Relaxed structures from a DFT study of Co on W's site in free-standing monolayer 2H-WSe2

They can include metastable forms and reference structures, such as a clean host or a free molecule. Learned potentials proposed many of the starting structures, and made any amorphous part.

A slab (CoSe72W35, charge +1, net moment 2 μB), relaxed in r2SCAN+rVV10:
108
Lattice="19.7951 0 0 -9.8975 17.143 0 0 0 19" pbc="T T F"
Se 3.268 1.886 7.844
Se 6.589 1.901 7.835
Se 9.891 1.906 7.834
Se 13.185 1.908 7.835
Se 16.476 1.923 7.823
Se -1.658 4.788 7.816
Se 1.643 4.777 7.822
Se 4.942 4.753 7.835
Se 8.241 4.759 7.836
Se 11.54 4.763 7.834
Se 14.836 4.773 7.833
Se -3.301 7.625 7.832
Se 0.001 7.626 7.835
Se 3.302 7.621 7.836
Se 6.598 7.616 7.834
Se 9.894 7.617 7.837
Se 13.192 7.62 7.834
Se -4.942 10.469 7.836
Se -1.642 10.476 7.834
Se 1.656 10.479 7.834
Se 4.957 10.479 7.838
Se 8.252 10.476 7.838
Se 11.548 10.472 7.836
Se -6.567 13.309 7.826
Se -3.282 13.325 7.835
Se 0.01 13.334 7.835
Se 3.307 13.337 7.84
Se 6.602 13.341 7.827
Se 9.905 13.338 7.845
Se -4.922 16.168 7.828
Se -1.642 16.189 7.837
Se 1.654 16.194 7.835
Se 4.949 16.188 7.82
Se -0.027 1.89 7.878
Se -8.234 16.164 7.887
Se 8.321 16.244 7.931
W 9.901 0.004 9.502
W 13.203 0.001 9.501
W 16.446 0.036 9.501
W 4.934 2.845 9.501
W 1.626 2.891 9.495
W 8.239 2.853 9.501
W 11.538 2.859 9.501
W 14.834 2.867 9.499
W 18.092 2.906 9.491
W -3.302 5.724 9.499
W -0.004 5.715 9.497
W 3.295 5.711 9.499
W 6.591 5.712 9.501
W 9.892 5.713 9.502
W 13.188 5.719 9.501
W -1.65 8.574 9.5
W 1.653 8.576 9.5
W 4.955 8.57 9.501
W 8.244 8.569 9.503
W 11.546 8.57 9.503
W 14.845 8.568 9.501
W -6.593 11.417 9.504
W -3.291 11.423 9.502
W 0.008 11.429 9.501
W 3.305 11.43 9.502
W 6.608 11.438 9.503
W 9.904 11.426 9.505
W -8.196 14.245 9.508
W -4.932 14.27 9.504
W -1.639 14.284 9.502
W 1.655 14.291 9.502
W 4.963 14.294 9.502
W 8.233 14.273 9.506
Co 10.017 16.912 9.515
W -6.56 17.103 9.503
W -3.296 17.141 9.503
Se -0.025 1.864 11.088
Se -8.226 16.158 11.133
Se 8.314 16.241 11.082
Se 3.265 1.89 11.155
Se 6.589 1.903 11.168
Se 9.891 1.906 11.169
Se 13.187 1.909 11.166
Se 16.481 1.926 11.17
Se -1.655 4.781 11.176
Se 1.641 4.774 11.172
Se 4.94 4.753 11.165
Se 8.241 4.759 11.166
Se 11.54 4.763 11.168
Se 14.838 4.772 11.165
Se -3.3 7.622 11.168
Se 0.001 7.623 11.163
Se 3.301 7.619 11.165
Se 6.597 7.615 11.17
Se 9.894 7.616 11.168
Se 13.193 7.619 11.169
Se -4.94 10.467 11.169
Se -1.641 10.475 11.168
Se 1.656 10.478 11.169
Se 4.956 10.478 11.166
Se 8.25 10.474 11.169
Se 11.549 10.47 11.171
Se -6.564 13.305 11.184
Se -3.281 13.324 11.171
Se 0.01 13.333 11.168
Se 3.306 13.337 11.164
Se 6.599 13.339 11.181
Se 9.904 13.335 11.168
Se -4.921 16.169 11.179
Se -1.641 16.19 11.167
Se 1.654 16.195 11.167
Se 4.949 16.19 11.183

A slab (CoSe72W35, charge +1), relaxed in r2SCAN+rVV10:
108
Lattice="19.7951 0 0 -9.8975 17.143 0 0 0 19" pbc="T T F"
Se 3.273 1.899 7.837
Se 6.585 1.902 7.838
Se 9.898 1.9 7.832
Se 13.211 1.902 7.837
Se 16.522 1.9 7.836
Se -1.65 4.817 7.82
Se 1.65 4.817 7.82
Se 4.944 4.76 7.832
Se 8.245 4.75 7.836
Se 11.55 4.751 7.836
Se 14.852 4.76 7.832
Se -3.302 7.635 7.835
Se 3.303 7.635 7.834
Se 6.594 7.605 7.833
Se 9.898 7.598 7.832
Se 13.201 7.606 7.834
Se 0 7.652 7.832
Se 8.238 10.441 7.837
Se 11.558 10.441 7.838
Se -4.954 10.478 7.832
Se -1.652 10.493 7.835
Se 1.653 10.493 7.835
Se 4.954 10.477 7.831
Se 9.898 13.238 7.796
Se -6.613 13.33 7.816
Se -3.313 13.34 7.843
Se 0 13.345 7.833
Se 3.313 13.34 7.841
Se 6.614 13.329 7.815
Se -4.98 16.182 7.821
Se -1.662 16.196 7.84
Se 1.663 16.196 7.84
Se 4.98 16.182 7.82
Se 0 1.963 7.886
Se -8.404 16.218 7.978
Se 8.405 16.217 7.976
W 9.898 0.005 9.501
Co -0.001 0.26 9.499
W 8.246 2.846 9.501
W 11.55 2.846 9.501
W -1.651 2.936 9.499
W 1.652 2.936 9.5
W 4.93 2.858 9.501
W 14.866 2.858 9.5
W -3.302 5.728 9.5
W 3.303 5.728 9.5
W 6.591 5.703 9.501
W 9.898 5.7 9.501
W 13.204 5.703 9.501
W 0 5.75 9.5
W 8.246 8.542 9.501
W 11.549 8.542 9.501
W -1.652 8.589 9.501
W 1.652 8.589 9.501
W 4.954 8.575 9.5
W 14.842 8.575 9.501
W -6.596 11.429 9.501
W -3.309 11.43 9.501
W 0 11.444 9.501
W 3.31 11.43 9.5
W 6.596 11.428 9.5
W 9.898 11.383 9.5
W 8.305 14.156 9.499
W 11.49 14.156 9.5
W -4.98 14.294 9.501
W -1.653 14.29 9.501
W 1.654 14.29 9.5
W 4.981 14.293 9.499
W -6.598 17.133 9.5
W -3.332 17.14 9.501
W 3.333 17.141 9.5
W 6.599 17.133 9.499
Se -8.405 16.218 11.021
Se 8.405 16.217 11.021
Se 0 1.963 11.112
Se 3.273 1.899 11.163
Se 6.584 1.902 11.163
Se 9.898 1.9 11.17
Se 13.212 1.902 11.163
Se 16.523 1.899 11.162
Se -1.649 4.816 11.18
Se 1.65 4.816 11.18
Se 4.943 4.76 11.169
Se 8.245 4.75 11.166
Se 11.551 4.75 11.165
Se 14.852 4.759 11.169
Se -3.302 7.635 11.167
Se 3.303 7.635 11.166
Se 6.594 7.606 11.168
Se 9.898 7.598 11.17
Se 13.201 7.606 11.168
Se 0 7.651 11.169
Se 8.238 10.441 11.163
Se 11.557 10.442 11.164
Se -4.954 10.478 11.17
Se -1.652 10.493 11.167
Se 1.653 10.493 11.166
Se 4.955 10.478 11.169
Se 9.897 13.239 11.204
Se -6.614 13.33 11.185
Se -3.313 13.341 11.159
Se 0.001 13.345 11.168
Se 3.314 13.34 11.158
Se 6.614 13.329 11.184
Se -4.98 16.182 11.18
Se -1.662 16.196 11.161
Se 1.663 16.196 11.16
Se 4.981 16.182 11.179

A slab (CoSe72W35, charge +1, net moment 4 μB), relaxed in r2SCAN+rVV10:
108
Lattice="19.7951 0 0 -9.8975 17.143 0 0 0 19" pbc="T T F"
Se 3.282 1.891 7.848
Se 6.594 1.898 7.835
Se 9.892 1.902 7.832
Se 13.19 1.902 7.834
Se 16.483 1.903 7.832
Se -1.648 4.785 7.814
Se 1.647 4.78 7.818
Se 4.944 4.756 7.835
Se 8.246 4.757 7.835
Se 11.544 4.757 7.834
Se 14.84 4.765 7.835
Se -3.301 7.618 7.834
Se -0.001 7.625 7.837
Se 3.302 7.62 7.834
Se 6.596 7.611 7.832
Se 9.894 7.613 7.834
Se 13.196 7.615 7.831
Se -4.947 10.47 7.834
Se -1.645 10.475 7.831
Se 1.651 10.475 7.832
Se 4.949 10.474 7.834
Se 8.245 10.466 7.835
Se 11.55 10.464 7.835
Se -6.575 13.318 7.815
Se -3.291 13.324 7.837
Se 0.003 13.33 7.832
Se 3.304 13.332 7.839
Se 6.594 13.328 7.822
Se 9.893 13.317 7.832
Se -4.931 16.174 7.818
Se -1.644 16.187 7.834
Se 1.65 16.186 7.834
Se 4.945 16.184 7.821
Se -0.013 1.891 7.897
Se -8.263 16.181 7.896
Se 8.305 16.22 7.907
W 9.9 0 9.5
W 16.454 0.007 9.5
Co 0.275 0.154 9.5
W 1.634 2.908 9.5
W 4.945 2.851 9.5
W 8.243 2.851 9.5
W 11.54 2.851 9.5
W 14.838 2.859 9.5
W 18.089 2.913 9.5
W -3.296 5.713 9.5
W 0.002 5.715 9.5
W 3.294 5.713 9.5
W 6.594 5.707 9.5
W 9.896 5.71 9.5
W 13.191 5.716 9.5
W -1.653 8.576 9.5
W 1.653 8.573 9.5
W 4.953 8.568 9.5
W 8.242 8.563 9.5
W 11.549 8.561 9.5
W 14.844 8.567 9.5
W -6.595 11.426 9.5
W -3.294 11.417 9.5
W 0.003 11.427 9.5
W 3.298 11.424 9.5
W 6.597 11.427 9.5
W 9.898 11.416 9.5
W 8.238 14.241 9.501
W 11.57 14.204 9.5
W -4.944 14.282 9.5
W -1.644 14.283 9.5
W 1.648 14.282 9.5
W 4.961 14.289 9.5
W -6.559 17.098 9.5
W -3.3 17.133 9.5
W 3.3 17.137 9.5
Se -0.013 1.891 11.103
Se -8.263 16.181 11.103
Se 8.304 16.22 11.095
Se 3.282 1.891 11.153
Se 6.594 1.898 11.166
Se 9.892 1.902 11.168
Se 13.19 1.902 11.166
Se 16.483 1.904 11.169
Se -1.648 4.785 11.186
Se 1.647 4.78 11.182
Se 4.944 4.756 11.166
Se 8.246 4.757 11.166
Se 11.544 4.757 11.166
Se 14.84 4.765 11.165
Se -3.301 7.618 11.166
Se -0.001 7.625 11.163
Se 3.302 7.62 11.166
Se 6.596 7.611 11.169
Se 9.894 7.613 11.166
Se 13.196 7.615 11.169
Se -4.947 10.47 11.166
Se -1.645 10.475 11.17
Se 1.651 10.475 11.168
Se 4.949 10.474 11.166
Se 8.245 10.466 11.166
Se 11.55 10.464 11.165
Se -6.575 13.318 11.185
Se -3.291 13.324 11.163
Se 0.003 13.33 11.168
Se 3.303 13.332 11.162
Se 6.594 13.328 11.179
Se 9.893 13.317 11.169
Se -4.931 16.174 11.182
Se -1.644 16.187 11.166
Se 1.65 16.186 11.166
Se 4.945 16.184 11.179

A slab (CoSe72W35, charge +1, net moment 4 μB), relaxed in r2SCAN+rVV10:
108
Lattice="19.7951 0 0 -9.8975 17.143 0 0 0 19" pbc="T T F"
Se 3.309 1.915 7.831
Se 6.608 1.907 7.835
Se 9.898 1.905 7.831
Se 13.189 1.907 7.835
Se 16.488 1.915 7.832
Se -1.649 4.766 7.822
Se 1.649 4.766 7.822
Se 4.954 4.767 7.835
Se 8.249 4.766 7.835
Se 11.547 4.766 7.835
Se 14.843 4.767 7.835
Se -3.298 7.618 7.835
Se 0 7.614 7.839
Se 3.298 7.618 7.835
Se 6.602 7.623 7.832
Se 9.898 7.622 7.835
Se 13.194 7.623 7.832
Se -4.946 10.472 7.834
Se -1.648 10.474 7.832
Se 1.648 10.474 7.832
Se 4.946 10.471 7.834
Se 8.248 10.481 7.835
Se 11.548 10.482 7.835
Se -6.578 13.325 7.818
Se -3.29 13.33 7.837
Se 0 13.328 7.831
Se 3.29 13.329 7.837
Se 6.578 13.324 7.818
Se 9.898 13.354 7.847
Se -4.926 16.177 7.815
Se -1.646 16.191 7.834
Se 1.646 16.191 7.834
Se 4.926 16.176 7.815
Se 0 1.838 7.908
Se -8.25 16.208 7.895
Se 8.249 16.206 7.895
W 3.379 0.019 9.5
W 9.898 0.002 9.5
W 16.416 0.018 9.5
W 1.681 2.887 9.501
W 4.958 2.861 9.5
W 8.256 2.859 9.5
W 11.541 2.859 9.5
W 14.838 2.861 9.5
W 18.116 2.887 9.501
W -3.297 5.715 9.501
W 0 5.7 9.501
W 3.297 5.714 9.501
W 6.6 5.722 9.501
W 9.898 5.716 9.501
W 13.196 5.722 9.5
W -1.65 8.573 9.501
W 1.65 8.573 9.501
W 4.951 8.568 9.501
W 8.249 8.577 9.5
W 11.547 8.577 9.5
W 14.844 8.568 9.5
W -6.594 11.433 9.5
W -3.297 11.424 9.5
W 0 11.425 9.5
W 3.297 11.423 9.5
W 6.593 11.432 9.5
W 9.897 11.434 9.5
W -8.192 14.274 9.499
W -4.946 14.282 9.5
W -1.64 14.285 9.5
W 1.641 14.285 9.5
W 4.946 14.282 9.5
W 8.192 14.272 9.499
Co 9.897 16.823 9.498
W -3.298 17.14 9.5
W 3.299 17.139 9.5
Se 0 1.84 11.094
Se -8.251 16.208 11.103
Se 8.25 16.207 11.103
Se 3.309 1.915 11.169
Se 6.608 1.907 11.166
Se 9.898 1.905 11.17
Se 13.189 1.907 11.166
Se 16.488 1.914 11.169
Se -1.649 4.766 11.18
Se 1.649 4.766 11.18
Se 4.954 4.767 11.166
Se 8.249 4.766 11.166
Se 11.547 4.766 11.166
Se 14.842 4.767 11.166
Se -3.298 7.619 11.166
Se 0 7.614 11.162
Se 3.298 7.618 11.166
Se 6.602 7.623 11.169
Se 9.898 7.622 11.166
Se 13.194 7.624 11.169
Se -4.946 10.472 11.166
Se -1.649 10.474 11.169
Se 1.648 10.474 11.169
Se 4.946 10.472 11.166
Se 8.248 10.482 11.166
Se 11.547 10.482 11.166
Se -6.578 13.326 11.182
Se -3.291 13.33 11.163
Se 0 13.328 11.17
Se 3.29 13.329 11.163
Se 6.578 13.325 11.182
Se 9.898 13.354 11.152
Se -4.926 16.177 11.185
Se -1.646 16.191 11.166
Se 1.646 16.191 11.166
Se 4.927 16.176 11.185

A slab (CoSe72W35, charge +2, net moment 1 μB), relaxed in HSE06:
108
Lattice="19.7233 0 0 -9.8616 17.0809 0 0 0 19" pbc="T T F"
Se 3.272 1.893 7.84
Se 6.568 1.897 7.839
Se 9.862 1.896 7.833
Se 13.155 1.897 7.839
Se 16.452 1.893 7.84
Se 4.93 4.744 7.835
Se 8.217 4.737 7.837
Se 11.506 4.737 7.837
Se 14.793 4.744 7.834
Se -1.645 4.792 7.822
Se 1.645 4.792 7.822
Se -3.291 7.602 7.837
Se 0 7.616 7.835
Se 3.291 7.602 7.837
Se 6.574 7.581 7.834
Se 9.862 7.577 7.835
Se 13.15 7.582 7.834
Se -4.933 10.435 7.836
Se -1.645 10.448 7.836
Se 1.645 10.448 7.836
Se 4.933 10.435 7.836
Se 8.212 10.414 7.837
Se 11.511 10.414 7.837
Se 9.862 13.237 7.828
Se -6.563 13.271 7.81
Se -3.29 13.287 7.843
Se 0 13.291 7.834
Se 3.29 13.287 7.843
Se 6.563 13.271 7.81
Se -4.934 16.119 7.818
Se -1.648 16.136 7.84
Se 1.648 16.136 7.839
Se 4.934 16.119 7.818
Se 0 1.933 7.897
Se -8.317 16.154 7.961
Se 8.318 16.154 7.961
W 9.862 0.007 9.5
Co 0.001 0.178 9.5
W 4.92 2.848 9.5
W 8.218 2.839 9.5
W 11.505 2.839 9.5
W 14.804 2.848 9.5
W -1.648 2.918 9.5
W 1.648 2.919 9.5
W -3.291 5.701 9.5
W 0 5.719 9.5
W 3.292 5.7 9.5
W 6.571 5.687 9.5
W 9.862 5.684 9.5
W 13.153 5.687 9.5
W 4.938 8.539 9.5
W 8.216 8.522 9.5
W 11.508 8.522 9.5
W 14.786 8.539 9.5
W -1.646 8.552 9.5
W 1.646 8.552 9.5
W -6.575 11.386 9.5
W -3.292 11.386 9.5
W 0 11.396 9.5
W 3.292 11.385 9.5
W 6.576 11.386 9.5
W 9.862 11.354 9.5
W 8.205 14.132 9.5
W 11.518 14.132 9.5
W -4.95 14.238 9.5
W -1.642 14.238 9.5
W 1.642 14.238 9.5
W 4.95 14.238 9.5
W -6.537 17.068 9.5
W -3.307 17.078 9.5
W 3.307 17.078 9.5
W 6.538 17.068 9.5
Se -8.317 16.154 11.039
Se 8.318 16.154 11.039
Se 0 1.933 11.103
Se 3.271 1.893 11.16
Se 6.568 1.897 11.161
Se 9.862 1.896 11.168
Se 13.155 1.897 11.161
Se 16.452 1.892 11.16
Se 4.93 4.744 11.166
Se 8.217 4.737 11.163
Se 11.506 4.737 11.163
Se 14.793 4.744 11.166
Se -1.645 4.791 11.178
Se 1.645 4.792 11.179
Se -3.291 7.602 11.164
Se 0 7.616 11.166
Se 3.291 7.602 11.164
Se 6.574 7.582 11.167
Se 9.862 7.577 11.165
Se 13.15 7.581 11.167
Se -4.933 10.435 11.165
Se -1.645 10.448 11.165
Se 1.645 10.448 11.165
Se 4.933 10.435 11.164
Se 8.212 10.414 11.164
Se 11.511 10.414 11.164
Se 9.862 13.237 11.172
Se -6.563 13.271 11.19
Se -3.29 13.287 11.158
Se 0 13.291 11.166
Se 3.291 13.287 11.157
Se 6.563 13.271 11.19
Se -4.934 16.119 11.182
Se -1.648 16.136 11.161
Se 1.648 16.136 11.161
Se 4.934 16.119 11.181

A slab (CoSe72W35, charge +2, net moment 1 μB), relaxed in HSE06:
108
Lattice="19.7233 0 0 -9.8616 17.0809 0 0 0 19" pbc="T T F"
Se 6.568 1.897 7.836
Se 9.862 1.898 7.832
Se 13.156 1.897 7.836
Se 4.929 4.741 7.835
Se 8.217 4.738 7.837
Se 11.507 4.738 7.837
Se 14.794 4.741 7.835
Se -1.648 4.802 7.817
Se 1.648 4.802 7.817
Se -3.293 7.604 7.836
Se 0 7.616 7.836
Se 3.293 7.604 7.836
Se 6.576 7.583 7.832
Se 9.862 7.579 7.835
Se 13.148 7.583 7.832
Se -4.931 10.433 7.834
Se -1.644 10.446 7.833
Se 1.644 10.446 7.833
Se 4.931 10.433 7.834
Se 8.216 10.42 7.835
Se 11.507 10.42 7.835
Se -6.557 13.264 7.821
Se -3.283 13.281 7.837
Se 0 13.288 7.833
Se 3.283 13.281 7.837
Se 6.557 13.264 7.822
Se 9.862 13.257 7.832
Se -4.914 16.113 7.817
Se -1.644 16.135 7.839
Se 1.644 16.135 7.839
Se 4.914 16.113 7.817
Se 3.254 1.889 7.853
Se 16.469 1.889 7.853
Se 0 1.96 7.877
Se -8.241 16.122 7.901
Se 8.241 16.122 7.901
W 6.563 0 9.499
W 9.862 0.007 9.499
W 13.161 0 9.499
W 4.922 2.843 9.5
W 8.217 2.839 9.5
W 11.507 2.839 9.499
W 14.802 2.843 9.5
W -1.64 2.947 9.5
W 1.641 2.947 9.5
W -3.29 5.704 9.5
W 0 5.717 9.5
W 3.291 5.704 9.5
W 6.571 5.689 9.5
W 9.862 5.685 9.499
W 13.153 5.689 9.5
W 4.94 8.539 9.499
W 8.217 8.526 9.499
W 11.507 8.526 9.499
W 14.784 8.539 9.499
W -1.648 8.554 9.5
W 1.648 8.554 9.5
W -3.289 11.384 9.499
W 0 11.393 9.499
W 3.289 11.384 9.499
W 6.575 11.378 9.499
W 9.862 11.366 9.499
W 13.148 11.378 9.499
W -4.932 14.231 9.499
W -1.641 14.235 9.499
W 1.641 14.235 9.499
W 4.932 14.231 9.499
W 8.196 14.169 9.499
W 11.527 14.169 9.499
W -6.53 17.038 9.5
W 6.531 17.038 9.5
Co 9.862 16.962 9.5
Se 3.255 1.889 11.147
Se 16.469 1.889 11.147
Se 0 1.96 11.123
Se -8.24 16.121 11.099
Se 8.24 16.121 11.099
Se 6.568 1.897 11.164
Se 9.862 1.897 11.167
Se 13.156 1.897 11.164
Se 4.929 4.741 11.164
Se 8.217 4.738 11.162
Se 11.506 4.738 11.162
Se 14.794 4.741 11.164
Se -1.648 4.803 11.183
Se 1.648 4.803 11.183
Se -3.293 7.604 11.163
Se 0 7.616 11.163
Se 3.293 7.604 11.163
Se 6.576 7.583 11.166
Se 9.862 7.579 11.164
Se 13.148 7.583 11.167
Se -4.931 10.433 11.164
Se -1.644 10.446 11.165
Se 1.644 10.446 11.165
Se 4.931 10.433 11.164
Se 8.216 10.42 11.164
Se 11.507 10.42 11.163
Se -6.557 13.264 11.177
Se -3.283 13.281 11.161
Se 0 13.288 11.166
Se 3.283 13.281 11.161
Se 6.557 13.264 11.177
Se 9.862 13.257 11.167
Se -4.913 16.113 11.182
Se -1.644 16.135 11.16
Se 1.644 16.135 11.16
Se 4.913 16.113 11.182

A slab (CoSe72W35, charge +1, net moment 2 μB), relaxed in HSE06:
108
Lattice="19.7233 0 0 -9.8616 17.0809 0 0 0 19" pbc="T T F"
Se 3.268 1.886 7.842
Se 6.567 1.893 7.838
Se 9.855 1.897 7.835
Se 13.137 1.899 7.839
Se 16.416 1.916 7.835
Se 4.924 4.739 7.838
Se 8.211 4.74 7.837
Se 11.498 4.743 7.837
Se -1.649 4.786 7.812
Se 1.635 4.767 7.823
Se 14.782 4.756 7.837
Se -3.291 7.6 7.836
Se 0.001 7.604 7.839
Se 3.289 7.595 7.837
Se 6.571 7.585 7.835
Se 9.857 7.585 7.837
Se 13.145 7.589 7.835
Se -4.925 10.431 7.836
Se -1.638 10.441 7.835
Se 1.649 10.444 7.835
Se 4.936 10.439 7.839
Se 8.214 10.427 7.839
Se 11.51 10.423 7.837
Se -6.541 13.259 7.812
Se -3.275 13.279 7.839
Se 0.008 13.286 7.835
Se 3.296 13.29 7.845
Se 6.571 13.288 7.814
Se 9.868 13.258 7.836
Se -4.915 16.113 7.823
Se -1.64 16.131 7.837
Se 1.647 16.135 7.838
Se 4.932 16.127 7.813
Se -0.03 1.884 7.926
Se -8.245 16.112 7.926
Se 8.334 16.198 7.986
W 9.863 0.003 9.499
W 16.364 0.027 9.501
Co 0.149 0.086 9.501
W 4.919 2.84 9.499
W 8.211 2.842 9.499
W 11.494 2.846 9.5
W 1.643 2.898 9.5
W 14.777 2.859 9.5
W 18.017 2.934 9.5
W -3.29 5.704 9.5
W -0.005 5.702 9.499
W 3.28 5.694 9.499
W 6.567 5.689 9.499
W 9.855 5.689 9.499
W 13.141 5.697 9.5
W -1.646 8.547 9.499
W 1.648 8.548 9.499
W 4.934 8.539 9.5
W 8.212 8.531 9.5
W 11.505 8.531 9.5
W 14.789 8.538 9.5
W -6.566 11.379 9.5
W -3.282 11.381 9.499
W 0.006 11.39 9.499
W 3.293 11.386 9.5
W 6.577 11.398 9.5
W 9.865 11.366 9.501
W 11.55 14.135 9.501
W -4.926 14.224 9.5
W -1.634 14.233 9.499
W 1.646 14.239 9.5
W 4.953 14.246 9.501
W 8.206 14.158 9.501
W -6.53 17.054 9.5
W -3.29 17.074 9.499
W 3.298 17.077 9.5
Se 8.334 16.198 11.017
Se -0.03 1.885 11.075
Se -8.244 16.112 11.075
Se 3.268 1.887 11.157
Se 6.567 1.894 11.161
Se 9.854 1.897 11.164
Se 13.137 1.899 11.161
Se 16.416 1.917 11.166
Se 4.924 4.739 11.161
Se 8.211 4.74 11.161
Se 11.498 4.743 11.162
Se -1.649 4.787 11.188
Se 1.635 4.767 11.176
Se 14.782 4.756 11.163
Se -3.29 7.6 11.163
Se 0.001 7.604 11.16
Se 3.289 7.595 11.161
Se 6.571 7.585 11.164
Se 9.857 7.584 11.162
Se 13.146 7.589 11.165
Se -4.925 10.431 11.163
Se -1.638 10.441 11.163
Se 1.649 10.443 11.164
Se 4.936 10.439 11.161
Se 8.214 10.426 11.161
Se 11.511 10.423 11.163
Se -6.54 13.259 11.188
Se -3.275 13.279 11.16
Se 0.008 13.286 11.164
Se 3.295 13.289 11.155
Se 6.57 13.287 11.188
Se 9.869 13.257 11.166
Se -4.915 16.113 11.176
Se -1.64 16.131 11.161
Se 1.647 16.135 11.161
Se 4.931 16.127 11.188

A slab (CoSe72W35, charge +1), relaxed in HSE06:
108
Lattice="19.7233 0 0 -9.8616 17.0809 0 0 0 19" pbc="T T F"
Se 3.257 1.891 7.842
Se 6.559 1.893 7.84
Se 9.862 1.892 7.835
Se 13.165 1.893 7.841
Se 16.466 1.891 7.842
Se 4.924 4.741 7.835
Se 8.214 4.731 7.838
Se 11.509 4.731 7.839
Se 14.799 4.741 7.835
Se -1.645 4.804 7.824
Se 1.645 4.804 7.824
Se -3.291 7.609 7.837
Se 0 7.627 7.834
Se 3.291 7.609 7.837
Se 6.57 7.576 7.836
Se 9.862 7.568 7.834
Se 13.154 7.576 7.836
Se -4.936 10.44 7.834
Se 4.937 10.44 7.834
Se 8.208 10.4 7.84
Se 11.516 10.4 7.84
Se -1.647 10.456 7.837
Se 1.647 10.456 7.837
Se 9.862 13.185 7.799
Se -6.593 13.28 7.821
Se -3.303 13.292 7.844
Se 0 13.297 7.835
Se 3.303 13.292 7.845
Se 6.593 13.28 7.822
Se -4.963 16.123 7.824
Se -1.657 16.137 7.842
Se 1.657 16.137 7.843
Se 4.964 16.123 7.824
Se 0 1.964 7.887
Se -8.388 16.162 7.982
Se 8.387 16.162 7.982
W 9.862 0.003 9.5
Co 0 0.26 9.5
W 4.91 2.846 9.499
W 8.214 2.834 9.5
W 11.509 2.834 9.5
W 14.813 2.846 9.5
W -1.639 2.928 9.5
W 1.639 2.928 9.5
W -3.291 5.71 9.5
W 0 5.735 9.5
W 3.291 5.71 9.5
W 6.566 5.68 9.5
W 9.862 5.677 9.5
W 13.157 5.68 9.5
W 4.936 8.544 9.5
W 8.216 8.508 9.5
W 11.508 8.508 9.5
W 14.788 8.544 9.5
W -1.646 8.56 9.5
W 1.646 8.56 9.5
W 9.862 11.336 9.5
W -6.573 11.384 9.5
W -3.298 11.389 9.499
W 0 11.403 9.5
W 3.298 11.389 9.5
W 6.573 11.383 9.5
W 8.283 14.107 9.5
W 11.44 14.107 9.5
W -4.963 14.243 9.499
W -1.649 14.238 9.499
W 1.649 14.238 9.5
W 4.963 14.243 9.5
W -6.582 17.064 9.5
W -3.321 17.077 9.499
W 3.322 17.077 9.5
W 6.582 17.064 9.5
Se -8.388 16.163 11.018
Se 8.387 16.162 11.018
Se 0 1.964 11.113
Se 3.257 1.891 11.157
Se 6.559 1.893 11.159
Se 9.862 1.892 11.165
Se 13.165 1.893 11.159
Se 16.466 1.891 11.158
Se 4.924 4.741 11.164
Se 8.214 4.731 11.161
Se 11.509 4.731 11.161
Se 14.799 4.741 11.164
Se -1.645 4.804 11.175
Se 1.645 4.804 11.175
Se -3.291 7.61 11.162
Se 0 7.627 11.166
Se 3.291 7.609 11.163
Se 6.57 7.576 11.164
Se 9.862 7.568 11.165
Se 13.154 7.576 11.164
Se -4.936 10.44 11.165
Se 4.937 10.439 11.166
Se 8.208 10.4 11.16
Se 11.516 10.4 11.16
Se -1.647 10.456 11.162
Se 1.647 10.456 11.162
Se 9.862 13.184 11.201
Se -6.593 13.28 11.178
Se -3.303 13.292 11.155
Se 0 13.297 11.164
Se 3.303 13.292 11.155
Se 6.593 13.279 11.178
Se -4.963 16.123 11.175
Se -1.657 16.137 11.157
Se 1.657 16.137 11.157
Se 4.963 16.123 11.176
